Relaxed point defects in Bi4ITa3O16 (P1)

Each is one defect in a periodic cell, named by the atoms that it adds and removes. Nearby atoms may have rearranged, and its site needn't be the most stable one. Unless it was free, the lattice is the bulk crystal's, which may come from another functional.

O in place of one Ta atom (Bi16I4O65Ta11, charge -7), loosely relaxed in r2SCAN+rVV10:
96
Lattice="-11.3306 0.1184 0.1006 5.5769 -0.113 9.8844 -0.1218 11.8237 -0.063" pbc="T T T"
O -0.965 9.65 0.018
O -6.772 9.42 0.182
O -5.243 2.067 0.297
O -11.162 7.426 0.266
O 0.217 2.111 0.444
O -9.4 5.312 0.848
O -3.567 5.344 0.876
Bi -7.214 6.064 1.166
Bi -1.581 6.082 1.206
Ta -5.019 8.721 1.186
Bi -7.219 11.527 1.184
I -3.818 2.877 1.31
Ta -10.621 9.022 1.252
Bi -1.232 0.071 1.403
I -9.418 2.985 1.415
O -9.081 1.212 1.871
O -3.377 1.199 1.981
O -5.391 10.476 2.013
O 0.391 10.686 1.99
O -3.457 8.23 2.216
O -1.939 3.565 2.26
O -9.454 8.051 2.323
O -7.69 3.516 2.352
O -5.835 7.447 2.435
O -0.785 8.302 2.482
O -6.101 1.046 2.641
O -4.795 3.37 2.832
O -8.218 10.737 2.777
O -2.472 10.696 2.77
O 0.964 3.389 2.851
O -0.583 1.138 3.13
Bi 1.312 6.164 3.5
Ta -2.164 8.971 3.622
Bi -4.567 11.726 3.626
Bi 1.563 11.653 3.621
Ta -6.601 2.584 3.808
Ta -0.967 2.948 3.772
Bi -4.43 6.093 3.829
O -8 6.454 4.083
O -0.792 4.803 4.373
O -2.555 7.149 4.388
O -8.158 1.789 4.466
O -6.445 9.013 4.483
O -2.446 2.382 4.766
O -6.348 4.293 4.759
O -6.213 10.42 4.792
O -3.741 9.553 4.854
O -0.922 9.672 4.917
O -5.637 1.457 5.078
O 0.435 7.323 5.089
O 1.912 9.898 5.072
O 0.227 2.427 5.439
O -5.35 7.008 5.493
O -3.461 4.993 5.701
O 1.753 4.909 5.774
Bi -7.319 5.823 5.947
Bi -1.458 5.97 6.025
Ta -5.21 9.003 6.05
Ta 0.685 8.971 6.095
I 1.857 2.985 6.232
Bi -1.391 0.001 6.337
Bi -7.092 0.171 6.39
I -3.698 3.094 6.404
O -3.413 0.945 6.823
O 2.151 1.061 6.91
O -5.363 10.695 7.122
O 0.244 10.651 7.12
O 3.781 3.56 7.257
O -1.001 8.324 7.278
O -6.747 8.478 7.281
O -1.256 4.193 7.399
O 1.851 8.161 7.362
O -3.867 8.307 7.36
O -0.518 1.189 7.893
O 1.174 3.323 7.911
O -2.445 10.684 7.868
O 3.106 10.701 7.913
O -6.089 1.247 7.987
O -4.827 3.649 8.047
Ta -2.328 8.781 8.513
Bi 1.402 0.037 8.626
Bi -4.187 0.051 8.576
Ta 3.381 8.896 8.601
Ta -0.856 2.963 8.742
Ta 4.712 2.826 8.767
Bi 1.352 5.831 8.827
Bi -4.561 5.923 8.885
O -2.545 6.957 9.248
O 3.194 7.039 9.35
O -2.474 2.355 9.373
O 3.193 1.992 9.536
O 4.821 4.625 9.603
O 0.102 7.175 9.799
O 1.778 9.405 9.756
O -3.83 9.584 9.817
O -0.41 4.494 9.91

O in place of one Ta atom (Bi16I4O65Ta11, charge +2, atomic moments summing to 0.9 μB), loosely relaxed in r2SCAN+rVV10:
96
Lattice="-11.3306 0.1184 0.1006 5.5769 -0.113 9.8844 -0.1218 11.8237 -0.063" pbc="T T T"
O -0.952 9.579 0.031
O -6.665 9.66 0.126
O -4.907 2.408 0.177
O -10.605 2.465 0.255
O -9.205 4.861 0.445
O -10.996 7.232 0.431
O -5.315 7.201 0.413
O -3.404 4.763 0.452
Bi -1.488 5.967 1.102
Bi -7.219 5.913 1.169
Ta -4.99 8.955 1.224
Bi -7.142 11.683 1.244
Bi -1.442 11.728 1.239
I -3.544 3.02 1.272
I -9.253 3.117 1.345
Ta -10.662 8.977 1.284
O -3.309 1.256 1.914
O 0.41 10.696 1.929
O -8.986 1.364 2
O -5.274 10.822 2.009
O -1.956 3.583 2.195
O -7.87 3.862 2.267
O -0.884 8.296 2.439
O -9.402 8.327 2.538
O -6.547 8.378 2.527
O -3.717 8.397 2.477
O -4.594 3.603 2.614
O 0.869 3.561 2.56
O -0.395 1.171 2.816
O -8.191 10.746 2.83
O -2.411 10.773 2.859
O -6.15 1.127 3.008
Bi 1.49 -0.027 3.564
Bi -4.057 0.062 3.672
O -6.857 2.126 3.694
Ta -0.891 2.796 3.744
Ta -2.179 8.873 3.716
Bi -4.572 5.785 3.807
Ta -7.841 8.963 3.755
Bi 1.286 5.915 3.852
O -7.824 1.59 4.449
O -0.676 4.667 4.417
O -6.394 4.912 4.428
O -2.454 7.185 4.506
O -2.362 2.03 4.552
O -8.19 7.254 4.615
O 1.878 9.622 4.858
O -3.759 9.722 4.903
O -0.955 9.66 5.02
O -6.623 9.759 5.041
O 0.341 2.158 5.22
O 0.27 7.175 5.241
O -5.36 7.283 5.28
O -3.595 4.968 5.486
O -5.232 1.688 5.593
O 2.061 4.955 5.593
Bi -1.669 5.812 5.988
Bi -7.182 5.938 6.033
Ta -5.027 8.934 6.121
Ta 0.63 8.861 6.093
I 1.915 2.859 6.195
I -3.898 2.71 6.297
Bi -1.45 11.727 6.382
Bi -7.06 11.83 6.378
O 2.21 1.114 6.941
O 0.34 10.636 7.061
O -5.284 10.727 7.085
O -3.269 1.231 7.304
O 3.655 3.452 7.267
O -1.885 3.603 7.299
O 1.858 8.138 7.395
O -3.783 8.237 7.42
O -0.919 8.247 7.434
O -6.592 8.352 7.448
O 0.891 3.493 7.575
O -4.912 3.544 7.661
O 3.141 10.598 7.804
O -2.519 10.648 7.897
O -0.525 1.082 8.123
O -6.25 1.121 8.244
Ta -2.248 8.786 8.623
Ta 3.426 8.802 8.559
Bi 1.341 11.741 8.591
Ta 4.767 2.843 8.661
Ta -0.922 2.914 8.711
Bi -4.502 5.994 8.736
Bi 1.211 5.981 8.733
Bi -4.362 11.698 8.72
O 4.981 4.643 9.433
O -2.595 7.004 9.45
O 3.093 6.995 9.446
O -0.619 4.684 9.524
O 3.287 2.283 9.82
O 1.791 9.513 9.792
O -2.38 2.397 9.867
O -3.858 9.535 9.858

O in place of one Ta atom (Bi16I4O65Ta11, charge +4, atomic moments summing to 0.9 μB), loosely relaxed in r2SCAN+rVV10:
96
Lattice="-11.3306 0.1184 0.1006 5.5769 -0.113 9.8844 -0.1218 11.8237 -0.063" pbc="T T T"
O -0.945 9.579 0.023
O -4.871 2.379 0.068
O -6.638 9.65 0.105
O -10.571 2.44 0.242
O -3.362 4.733 0.384
O -9.185 4.836 0.446
O -5.301 7.164 0.406
O -10.984 7.25 0.441
Bi -7.188 5.901 1.141
Bi -1.454 5.997 1.097
I -3.536 3.023 1.232
Ta -4.992 8.918 1.223
Ta -10.662 9.008 1.285
Bi -7.171 11.642 1.258
Bi -1.487 11.731 1.28
I -9.262 3.111 1.363
O -3.364 1.28 1.948
O -9.035 1.359 2.023
O 0.362 10.706 1.965
O -5.307 10.776 2.055
O -2.06 3.608 2.31
O -7.927 3.858 2.336
O -4.729 3.638 2.435
O -0.928 8.273 2.433
O 0.775 3.561 2.527
O -6.585 8.333 2.496
O -3.753 8.315 2.498
O -9.449 8.326 2.578
O -8.226 10.737 2.849
O -0.564 1.175 2.938
O -2.471 10.729 2.871
O -6.187 1.071 3.053
Bi 1.458 -0.019 3.586
Bi -4.254 11.834 3.633
O -6.853 2.102 3.718
Ta -0.844 2.906 3.74
Ta -2.218 8.837 3.707
Ta -7.849 8.95 3.735
Bi -4.596 5.632 3.845
Bi 1.344 5.935 3.808
O -0.628 4.737 4.412
O -6.464 4.922 4.403
O -7.83 1.61 4.476
O -2.5 7.122 4.554
O -8.2 7.262 4.641
O -2.304 2.345 4.93
O 1.882 9.628 4.885
O -3.783 9.685 4.904
O -0.98 9.599 5.019
O -6.619 9.707 5.027
O 0.441 2.204 5.124
O 0.281 7.151 5.248
O -4.926 2.201 5.316
O -5.292 7.18 5.356
O -3.539 4.655 5.563
O 2.055 4.943 5.571
Bi -1.482 5.995 5.995
Bi -7.196 5.938 6.062
Ta -5.043 8.889 6.126
Ta 0.643 8.887 6.102
I 1.929 2.883 6.183
I -3.613 2.893 6.301
Bi -1.488 11.676 6.319
Bi -7.098 11.782 6.395
O 2.196 1.121 6.957
O -3.271 1.224 7.136
O 0.303 10.608 7.06
O -5.29 10.723 7.062
O -2.077 3.529 7.299
O 3.665 3.516 7.325
O 1.829 8.135 7.421
O -0.963 8.168 7.403
O -6.621 8.355 7.431
O 0.787 3.519 7.481
O -3.812 8.25 7.471
O -4.758 3.558 7.663
O 3.118 10.6 7.795
O -2.516 10.642 7.87
O -0.55 1.084 8.045
O -6.21 1.157 8.154
Ta 4.827 2.87 8.637
Ta -2.254 8.784 8.628
Ta 3.425 8.796 8.578
Bi 1.306 11.745 8.571
Bi -4.349 11.755 8.648
Ta -0.886 2.856 8.747
Bi -4.48 5.996 8.747
Bi 1.248 5.98 8.714
O 5.047 4.644 9.445
O -0.648 4.667 9.425
O 3.115 6.988 9.436
O -2.582 7.013 9.479
O 1.809 9.499 9.825
O 3.377 2.258 9.861
O -2.324 2.365 9.895
O -3.829 9.568 9.899

O in place of one Ta atom (Bi16I4O65Ta11, charge -2, atomic moments summing to 0.9 μB), loosely relaxed in r2SCAN+rVV10:
96
Lattice="-11.3306 0.1184 0.1006 5.5769 -0.113 9.8844 -0.1218 11.8237 -0.063" pbc="T T T"
O -5.469 7.243 0.327
O -11.001 7.278 0.264
O -10.704 2.473 0.41
O -9.284 5.005 0.542
O -5.502 2.128 0.671
O -3.567 5.194 0.768
Bi -1.534 5.963 1.025
Bi -7.321 6.258 1.104
Ta -10.631 8.968 1.167
Ta -4.986 8.965 1.163
Bi -1.443 11.758 1.209
I -3.853 2.915 1.381
I -9.25 3.016 1.384
Bi -6.887 0.201 1.468
O -5.176 10.736 1.928
O 0.42 10.66 1.851
O -9.018 1.188 1.999
O -3.372 1.176 2.016
O -1.905 3.555 2.265
O -3.691 8.21 2.326
O -0.844 8.261 2.311
O -9.326 8.272 2.352
O -6.53 8.392 2.443
O -2.426 10.639 2.711
O 0.883 3.439 2.794
O -8.196 10.725 2.798
O -0.449 1.079 2.869
O -4.571 3.518 2.914
O -7.607 4.619 3.211
O -6.218 0.922 3.288
Bi 1.35 11.769 3.499
Ta -2.144 8.919 3.562
Bi -4.309 0.14 3.718
Ta -0.921 2.817 3.684
Ta -7.851 9.026 3.668
Bi 1.264 5.784 3.787
Bi -4.318 5.992 3.819
O -6.866 3.873 3.996
O -2.405 7.062 4.316
O -8.175 7.245 4.508
O -2.352 2.045 4.639
O -0.608 4.592 4.573
O 1.862 9.537 4.736
O -8.459 2.059 4.8
O -3.757 9.482 4.768
O -6.127 4.676 4.895
O -0.928 9.612 4.859
O -6.605 9.745 4.942
O 0.282 7.122 5.172
O -5.457 7.205 5.229
O 0.266 1.899 5.292
O -5.197 1.76 5.542
O 2.184 4.909 5.457
O -3.551 5.106 5.562
Bi -1.592 5.869 6.028
Ta 0.628 8.818 6.027
I 1.925 2.616 6.094
Ta -5.012 8.918 6.067
Bi -7.369 6.177 6.157
Bi -1.242 0.07 6.298
I -3.839 2.762 6.274
Bi -6.895 0.102 6.358
O 0.374 10.614 6.946
O 2.252 0.973 6.962
O -5.224 10.707 6.961
O -3.182 1.208 7.136
O 3.766 3.207 7.088
O 1.942 8.141 7.214
O -1.832 3.641 7.314
O -3.773 8.211 7.294
O -0.936 8.249 7.27
O -6.618 8.32 7.313
O 3.177 10.613 7.733
O -2.488 10.656 7.703
O -4.769 3.447 7.754
O -6.048 1.046 8.131
O -0.503 1.072 8.061
O 0.902 3.44 8.299
Ta 3.437 8.793 8.505
Ta -2.207 8.891 8.519
Ta 4.718 2.74 8.637
Bi 1.339 11.635 8.561
Bi -4.26 11.725 8.618
Bi -4.5 5.877 8.713
Ta -0.881 2.9 8.759
Bi 1.111 5.712 8.875
O 4.866 4.613 9.302
O 3.165 7.016 9.309
O -2.585 7.062 9.27
O 3.405 1.945 9.627
O -0.777 4.682 9.742
O 1.816 9.448 9.67
O -3.841 9.538 9.707
O -2.505 2.248 9.755
O -1.006 9.525 9.834
O 4.671 9.487 9.786

O in place of one Ta atom (Bi16I4O65Ta11, charge -4, atomic moments summing to 0.9 μB), loosely relaxed in r2SCAN+rVV10:
96
Lattice="-11.3306 0.1184 0.1006 5.5769 -0.113 9.8844 -0.1218 11.8237 -0.063" pbc="T T T"
O -11.052 7.325 0.249
O -11.09 1.956 0.413
O -5.436 7.307 0.392
O -5.395 2.132 0.733
O -3.57 5.214 0.784
O -9.225 5.283 0.799
Bi -1.541 5.961 1.031
Ta -10.675 9.003 1.171
Ta -4.965 9.045 1.184
Bi -1.4 11.811 1.181
I -9.552 2.927 1.256
Bi -7.283 6.23 1.277
I -3.75 2.92 1.403
Bi -6.826 0.399 1.778
O 0.423 10.696 1.876
O -3.278 1.196 2.028
O -5.064 10.825 1.981
O -9.125 1.28 2.07
O -1.823 3.554 2.23
O -9.357 8.329 2.349
O -0.835 8.269 2.344
O -7.834 3.69 2.381
O -3.681 8.287 2.357
O -6.556 8.528 2.454
O -6.97 2.773 2.74
O -2.348 10.658 2.743
O 0.882 3.423 2.801
O -8.268 10.804 2.896
O -0.508 1.067 2.959
O -4.447 3.48 2.964
Ta -2.162 8.885 3.6
Bi 1.254 11.758 3.585
O -6.1 0.57 3.739
Ta -0.91 2.844 3.741
Ta -7.891 9.048 3.695
Bi -4.124 11.836 3.732
Bi -4.468 5.801 3.761
Bi 1.197 5.867 3.765
O -6.365 4.999 4.248
O -2.365 7.135 4.412
O -8.244 7.249 4.461
O -0.673 4.648 4.581
O -2.351 2.138 4.702
O -3.769 9.603 4.744
O -8.389 2.093 4.832
O 1.796 9.546 4.759
O -0.94 9.622 4.914
O -6.687 9.719 5.007
O -5.387 7.314 5.132
O 0.317 2.013 5.261
O 2.212 4.793 5.253
O 0.306 7.092 5.288
O -5.187 1.975 5.58
O -3.664 5.113 5.605
Bi -7.217 5.923 5.86
Bi -6.834 0.215 6.05
I 1.974 2.668 6.099
Bi -1.672 5.931 6.054
Ta 0.593 8.846 6.084
Ta -5.01 8.906 6.08
Bi -1.215 0.078 6.414
I -3.803 2.831 6.395
O -5.177 10.807 6.786
O 2.226 0.965 6.878
O 3.826 3.301 7.048
O 0.375 10.632 7.01
O -3.183 1.22 7.191
O -3.728 8.241 7.292
O 1.928 8.212 7.275
O -0.941 8.262 7.334
O -1.817 3.699 7.448
O -6.52 8.379 7.373
O 3.205 10.619 7.725
O -2.492 10.69 7.746
O -6.09 1.081 7.949
O -4.707 3.421 7.955
O -0.457 1.132 8.105
O 0.91 3.516 8.357
Ta 3.456 8.827 8.463
Ta 4.667 2.652 8.637
Ta -2.191 8.929 8.609
Bi -4.372 11.715 8.556
Bi 1.464 11.702 8.578
Ta -0.847 2.939 8.861
Bi 1.109 5.806 8.909
Bi -4.396 5.897 8.865
O 3.164 7.013 9.303
O 3.202 1.853 9.415
O -2.513 7.135 9.393
O 4.937 4.479 9.452
O -3.86 9.545 9.708
O 1.853 9.485 9.712
O 4.666 9.54 9.811
O -2.427 2.209 9.874
O -0.758 4.709 9.856
O -0.978 9.63 9.863

O in place of one Ta atom (Bi16I4O65Ta11, charge -6, atomic moments summing to 0.8 μB), loosely relaxed in r2SCAN+rVV10:
96
Lattice="-11.3306 0.1184 0.1006 5.5769 -0.113 9.8844 -0.1218 11.8237 -0.063" pbc="T T T"
O -0.935 9.657 0.035
O -6.724 9.448 0.161
O -5.253 2.105 0.302
O -11.154 7.423 0.285
O -11.065 2.25 0.512
O -9.364 5.319 0.83
O -3.575 5.278 0.768
Bi -7.217 6.038 1.131
Bi -1.584 6.045 1.175
Ta -5.049 8.741 1.193
Bi -7.215 11.546 1.206
I -3.824 2.874 1.323
Ta -10.603 9.023 1.268
Bi -1.225 0.033 1.413
I -9.426 2.968 1.427
O -9.109 1.208 1.914
O -3.386 1.183 1.98
O -5.385 10.497 2.024
O 0.386 10.663 2.036
O -1.898 3.574 2.223
O -3.534 8.104 2.348
O -7.662 3.509 2.374
O -5.927 7.52 2.442
O -9.467 8.051 2.363
O -0.812 8.265 2.477
O -6.091 1.056 2.673
O -2.47 10.641 2.739
O -4.793 3.395 2.832
O -8.212 10.736 2.792
O 0.956 3.388 2.854
O -0.6 1.117 3.137
Bi 1.302 6.155 3.506
Ta -2.137 8.967 3.645
Bi 1.569 11.63 3.648
Bi -4.565 11.75 3.636
Ta -0.975 2.938 3.746
Bi -4.417 6.3 3.694
Ta -6.611 2.615 3.812
O -8.004 6.448 4.071
O -0.808 4.786 4.381
O -8.13 1.783 4.505
O -2.497 7.147 4.491
O -6.444 9.067 4.503
O -2.477 2.396 4.726
O -6.346 4.273 4.803
O -6.205 10.44 4.812
O -3.724 9.546 4.864
O -0.909 9.661 4.929
O 1.894 9.833 5.046
O -5.581 1.492 5.104
O 0.409 7.259 5.154
O 0.238 2.402 5.4
O -5.34 7.038 5.452
O 1.744 4.875 5.714
O -3.506 4.989 5.699
Bi -7.269 5.859 5.925
Bi -1.456 5.935 6.02
Ta 0.686 8.944 6.112
Ta -5.2 9.044 6.063
I 1.828 3.002 6.213
Bi -1.387 0.001 6.341
I -3.806 3.161 6.287
Bi -7.088 0.202 6.407
O -3.31 1.076 6.919
O 2.159 1.06 6.961
O 0.253 10.631 7.113
O -5.307 10.754 7.105
O 3.789 3.61 7.284
O -1.641 3.834 7.27
O -1.011 8.294 7.277
O -6.712 8.498 7.297
O 1.86 8.178 7.398
O -3.868 8.316 7.383
O 1.039 3.402 7.829
O -0.489 1.14 7.909
O -2.44 10.696 7.87
O 3.124 10.692 7.929
O -6.058 1.289 7.975
O -4.733 3.672 7.952
Ta -2.323 8.804 8.507
Bi 1.401 0.007 8.632
Bi -4.165 0.11 8.601
Ta 3.415 8.895 8.623
Ta -0.928 2.887 8.73
Ta 4.697 2.837 8.762
Bi 1.355 5.874 8.76
Bi -4.537 5.968 8.884
O -2.531 6.994 9.286
O 3.22 7.019 9.328
O 3.209 2.026 9.525
O -2.47 2.215 9.475
O 4.909 4.623 9.59
O -0.526 4.554 9.67
O 0.13 7.166 9.833
O 1.85 9.367 9.846
O -3.802 9.577 9.852

O in place of one Bi atom (Bi15I4O65Ta12, charge +1), loosely relaxed in r2SCAN+rVV10:
96
Lattice="-11.3306 0.1184 0.1006 5.5769 -0.113 9.8844 -0.1218 11.8237 -0.063" pbc="T T T"
O -10.973 7.307 0.322
O -5.343 7.273 0.275
O -5.539 1.884 0.391
O -10.856 2.136 0.352
O -8.948 5.412 0.495
O -8.02 6.495 0.617
O -3.45 5.059 0.768
Bi -1.446 6.006 1.092
Ta -5.018 8.863 1.156
Ta -10.641 9.005 1.202
Bi -1.479 11.76 1.258
Bi -6.882 0.084 1.418
I -9.339 2.954 1.361
I -3.616 2.987 1.47
O -9.072 1.259 2.047
O 0.374 10.678 1.966
O -5.236 10.767 1.995
O -3.324 1.198 2.114
O -2.047 3.522 2.347
O -0.952 8.221 2.32
O -7.66 3.427 2.413
O -3.787 8.156 2.447
O -6.566 8.483 2.45
O -9.487 8.379 2.584
O -2.511 10.616 2.781
O 0.874 3.349 2.861
O -4.711 3.571 2.858
O -8.154 10.826 2.944
O -0.634 1.065 3
O -6.067 1.152 3.135
Ta -2.202 8.848 3.609
Bi 1.332 11.682 3.581
Bi -4.317 11.772 3.622
Ta -7.867 8.977 3.661
Bi 1.363 5.877 3.81
Bi -4.49 5.973 3.783
Ta -0.75 2.796 3.874
Ta -6.535 2.936 3.852
O -0.617 4.682 4.502
O -2.522 7.018 4.452
O -6.367 4.782 4.559
O -8.154 7.232 4.572
O -3.785 9.522 4.848
O 1.856 9.638 4.829
O -7.817 2.167 4.95
O -2.489 2.395 4.852
O -0.954 9.555 4.865
O -6.641 9.643 5.023
O 0.277 7.126 5.198
O 0.154 1.96 5.309
O -5.057 2.379 5.318
O -5.37 7.162 5.325
O -3.582 4.768 5.559
O 2.133 4.966 5.567
Bi -1.486 5.979 6.006
Bi -7.263 6.03 6.126
Ta -5.055 8.917 6.139
Ta 0.635 8.858 6.086
Bi -1.321 0.012 6.235
I -3.6 2.994 6.284
Bi -7.185 11.746 6.29
I 1.998 2.815 6.39
O -3.359 1.214 6.936
O 0.318 10.637 6.917
O 2.29 1.05 6.999
O -5.296 10.72 6.968
O 3.596 3.448 7.292
O -2.069 3.519 7.252
O 1.892 8.211 7.329
O -0.984 8.254 7.268
O -3.805 8.215 7.424
O -6.618 8.314 7.411
O -4.709 3.547 7.694
O -2.536 10.687 7.718
O 0.945 3.289 7.846
O 3.145 10.63 7.799
O -0.555 1.021 7.91
O -6.113 1.175 7.89
Ta -2.21 8.976 8.548
Bi -4.248 0.072 8.585
Bi -4.511 6.023 8.637
Ta 3.423 8.779 8.596
Bi 1.245 11.665 8.567
Ta 4.798 2.721 8.745
Ta -0.915 2.707 8.929
Bi 1.099 5.718 8.938
O -2.468 6.96 9.162
O 3.209 7.025 9.418
O -0.552 4.432 9.517
O 5.087 4.538 9.452
O 3.379 2.035 9.675
O -2.603 2.135 9.708
O 1.873 9.515 9.807
O 4.71 9.528 9.836
O -0.951 9.623 9.823
O -3.731 9.487 9.867

O in place of one Bi atom (Bi15I4O65Ta12, charge +3), loosely relaxed in r2SCAN+rVV10:
96
Lattice="-11.3306 0.1184 0.1006 5.5769 -0.113 9.8844 -0.1218 11.8237 -0.063" pbc="T T T"
O -9.323 9.592 0.044
O -6.566 9.736 0.032
O -0.881 9.697 0.01
O -10.864 2.126 0.294
O -11.045 7.341 0.327
O -5.345 7.293 0.284
O -5.337 1.981 0.359
O -9.06 5.503 0.637
O -3.481 5.059 0.673
O -7.96 6.396 0.654
Bi -1.515 5.928 1.075
Ta -5.016 8.865 1.18
Ta -10.67 8.995 1.242
I -3.79 2.875 1.328
I -9.386 2.959 1.312
Bi -1.456 11.744 1.363
Bi -7.054 11.831 1.398
O -3.408 1.199 2.119
O -9.111 1.284 2.057
O 0.359 10.659 2.059
O -5.279 10.754 2.065
O -2.05 3.519 2.389
O -0.967 8.222 2.378
O -7.722 3.508 2.459
O -3.807 8.144 2.505
O -6.57 8.431 2.499
O 0.77 3.476 2.613
O -9.526 8.269 2.624
O -4.854 3.543 2.715
O -2.535 10.632 2.855
O -8.184 10.741 2.909
O -6.221 1.145 3.228
O -0.585 1.074 3.165
Bi 1.342 11.7 3.629
Ta -0.844 2.929 3.718
Bi 1.32 5.946 3.716
Ta -2.215 8.833 3.653
Ta -7.885 8.921 3.683
Bi -4.351 11.742 3.681
Ta -6.539 2.993 3.784
Bi -4.445 6.009 3.781
O -0.615 4.706 4.507
O -2.533 7.022 4.513
O -6.306 4.755 4.6
O -8.201 7.121 4.593
O 1.849 9.6 4.843
O -3.816 9.531 4.892
O -0.979 9.533 4.936
O -7.976 2.377 5.009
O -2.302 2.357 4.967
O 0.694 2.266 5.13
O -6.683 9.583 5.064
O -4.961 2.346 5.208
O 0.33 7.077 5.268
O 2.171 4.623 5.44
O -5.376 7.122 5.366
O -3.502 4.718 5.505
Bi -1.485 5.939 6.05
Bi -7.207 6.002 6.125
Ta 0.644 8.842 6.121
I 2.074 2.872 6.213
Ta -5.063 8.901 6.191
Bi -1.465 11.719 6.221
I -3.585 2.973 6.269
Bi -7.174 11.716 6.267
O 2.323 1.127 6.887
O 0.338 10.641 6.94
O -3.335 1.221 6.968
O -5.306 10.712 6.972
O 3.621 3.475 7.196
O -2.075 3.551 7.28
O -0.966 8.266 7.341
O 1.902 8.238 7.378
O -3.805 8.212 7.474
O -6.607 8.288 7.465
O 0.974 3.425 7.583
O -4.707 3.549 7.643
O -0.457 1.09 7.826
O -6.099 1.182 7.835
O 3.167 10.645 7.781
O -2.525 10.681 7.789
Bi 1.329 11.742 8.515
Bi -4.272 0.074 8.599
Ta 3.425 8.795 8.641
Ta -2.206 8.941 8.618
Ta 4.761 2.706 8.687
Bi -4.531 6.053 8.689
Ta -0.937 2.738 8.796
Bi 1.121 5.799 8.88
O -2.489 6.937 9.219
O -0.498 4.418 9.42
O 5.066 4.513 9.438
O 3.186 7.052 9.437
O 3.333 1.985 9.567
O -2.467 2.067 9.69
O 1.875 9.544 9.852

O in place of one Bi atom (Bi15I4O65Ta12, charge -1), loosely relaxed in r2SCAN+rVV10:
96
Lattice="-11.3306 0.1184 0.1006 5.5769 -0.113 9.8844 -0.1218 11.8237 -0.063" pbc="T T T"
O -5.303 7.313 0.206
O -10.915 7.335 0.323
O -5.506 1.942 0.371
O -10.76 2.475 0.445
O -3.446 5.11 0.801
O -9.341 5.049 0.948
Bi -1.433 6.044 1.083
Ta -4.994 8.879 1.145
Ta -10.622 9.068 1.182
Bi -1.438 11.786 1.242
Bi -7.02 11.855 1.25
I -9.247 2.975 1.446
I -3.634 2.985 1.475
O -8.482 5.735 1.766
O -9.064 1.195 1.938
O 0.402 10.714 1.936
O -5.213 10.791 1.925
O -3.297 1.202 2.056
O -7.64 3.357 2.324
O -2.02 3.543 2.337
O -0.92 8.32 2.279
O -3.73 8.248 2.408
O -6.536 8.525 2.411
O -9.448 8.442 2.532
O 1.033 3.392 2.831
O -2.473 10.709 2.797
O -0.433 1.124 2.885
O -8.126 10.829 2.863
O -6.087 1.125 2.977
O -4.638 3.438 3.012
Bi 1.414 5.941 3.545
Ta -2.166 8.884 3.593
Ta -7.831 9.005 3.648
Bi -4.329 11.804 3.585
Bi 1.396 11.76 3.552
Ta -0.861 2.788 3.812
Bi -4.431 5.877 3.9
Ta -6.554 2.741 3.979
O -2.408 7.092 4.393
O -0.668 4.581 4.508
O -8.132 7.232 4.457
O -6.313 4.64 4.599
O -8.15 2.025 4.672
O -2.295 2.068 4.71
O -0.909 9.604 4.84
O 1.917 9.636 4.811
O -3.757 9.554 4.855
O -6.602 9.726 4.97
O -5.437 7.206 5.246
O 0.343 7.161 5.162
O 0.334 1.968 5.293
O 2.165 4.915 5.262
O -5.554 1.941 5.377
O -3.526 5.089 5.676
Bi -7.343 5.924 6.04
Bi -1.447 5.975 5.968
Ta 0.667 8.838 6.026
Ta -5.088 8.922 6.085
I 1.832 2.737 6.246
Bi -1.516 11.738 6.235
Bi -6.975 0.094 6.425
I -3.658 2.97 6.427
O 0.315 10.625 6.92
O 2.237 1.071 6.989
O -5.304 10.72 6.995
O -3.386 1.179 7.057
O 3.726 3.468 7.231
O -0.967 8.256 7.222
O -2.083 3.511 7.295
O 1.896 8.212 7.331
O -3.886 8.165 7.409
O -6.64 8.35 7.36
O 0.811 3.302 7.706
O -2.597 10.601 7.71
O -4.735 3.554 7.817
O 3.131 10.663 7.792
O -0.64 1.018 7.946
O -6.14 1.152 8.128
Ta 3.43 8.819 8.548
Ta -2.157 8.822 8.59
Bi 1.236 11.595 8.573
Bi -4.347 11.752 8.595
Ta 4.755 2.878 8.711
Bi -4.286 6.209 8.665
Ta -0.882 2.759 8.913
Bi 1.174 5.754 8.929
O -2.485 7.097 9.293
O 4.944 4.666 9.421
O 3.21 7.096 9.438
O -0.501 4.486 9.493
O 3.375 2.176 9.764
O -2.624 2.356 9.759
O -3.739 9.574 9.827
O 1.88 9.572 9.778
O 4.741 9.574 9.78
O -0.909 9.652 9.78
